Relaxed point defects in YZr5N4 (C2/m)

Each is one defect in a periodic cell, named by the atoms that it adds and removes. Nearby atoms may have rearranged, and its site needn't be the most stable one. Unless it was free, the lattice is the bulk crystal's, which may come from another functional.

One interstitial Si atom (N32SiY8Zr40), relaxed in r2SCAN with the lattice free:
81
Lattice="1.6489 -6.6389 -6.5093 -1.6489 -6.6389 6.5093 -14.1852 0 -0.0605" pbc="T T T"
N -10.299 -6.653 -6.053
Zr -8.039 -6.635 -5.608
N -12.938 -8.303 -4.862
N -5.737 -6.641 -4.778
N 1.139 -4.98 -4.832
Zr -10.871 -4.98 -4.581
Zr -10.696 -8.295 -4.499
Zr -3.514 -6.651 -4.463
Si -8.548 -4.98 -3.795
Zr -6.251 -8.318 -3.269
Zr 0.773 -6.64 -3.264
Zr -6.155 -4.98 -3.237
Zr -8.957 -9.95 -2.122
Zr -1.909 -8.289 -2.089
Zr -1.901 -4.98 -2.07
Zr -8.904 -6.67 -2.018
Zr -8.904 -3.291 -2.018
N -6.7 -9.954 -1.742
N 0.372 -8.294 -1.743
N -6.635 -6.651 -1.683
N 0.348 -4.98 -1.732
N -6.635 -3.31 -1.683
Zr -11.629 -11.619 -1.078
Zr -4.506 -9.957 -1.002
Zr -11.607 -8.295 -1.037
Zr -4.493 -6.65 -0.964
Zr -11.612 -4.98 -1.032
Zr -4.493 -3.311 -0.964
Zr -11.607 -1.666 -1.037
N -9.388 -11.619 -0.628
N -2.301 -9.959 -0.591
N -9.389 -8.303 -0.592
N -2.278 -6.636 -0.569
N -2.278 -3.324 -0.569
N -9.389 -1.657 -0.592
N -9.368 -4.98 -0.543
Y -7.084 -11.619 -0.034
Y -0.038 -9.941 -0.045
Y -7.082 -8.313 0.008
Y -0.003 -6.636 -0.012
Y -7.075 -4.98 0.036
Y -0.003 -3.325 -0.012
Y -7.082 -1.648 0.008
N -4.818 -11.619 0.546
N -11.948 -9.947 0.457
N -11.907 -6.641 0.515
N -11.907 -3.32 0.515
N -4.8 -8.3 0.555
N -4.792 -4.98 0.564
N -4.8 -1.661 0.555
Zr -2.606 -11.619 0.941
Zr -9.688 -9.964 0.901
Zr -2.581 -8.294 0.967
Zr -9.687 -6.653 0.979
Zr -2.575 -4.98 0.984
Zr -9.687 -3.308 0.979
Zr -2.581 -1.666 0.967
N -14.587 -8.297 1.648
N -7.386 -9.959 1.732
N -7.459 -6.651 1.728
N -14.572 -4.98 1.657
N -7.459 -3.31 1.728
Zr -5.163 -9.948 2.046
Zr -12.345 -8.305 2.01
Zr -12.323 -4.98 2.008
Zr -5.183 -6.64 2.071
Zr -5.183 -3.321 2.071
Zr -0.876 -9.96 3.245
Zr -7.899 -8.281 3.241
Zr -0.828 -6.648 3.246
Zr -7.908 -4.98 3.242
Zr -0.828 -3.313 3.246
Zr -3.558 -8.311 4.421
Zr -10.606 -6.65 4.388
Zr -3.551 -4.98 4.413
N -1.277 -8.305 4.766
N -8.349 -6.645 4.768
N -1.297 -4.98 4.762
Zr -6.155 -6.642 5.507
N -3.95 -6.64 5.918
Y -1.687 -6.658 6.465
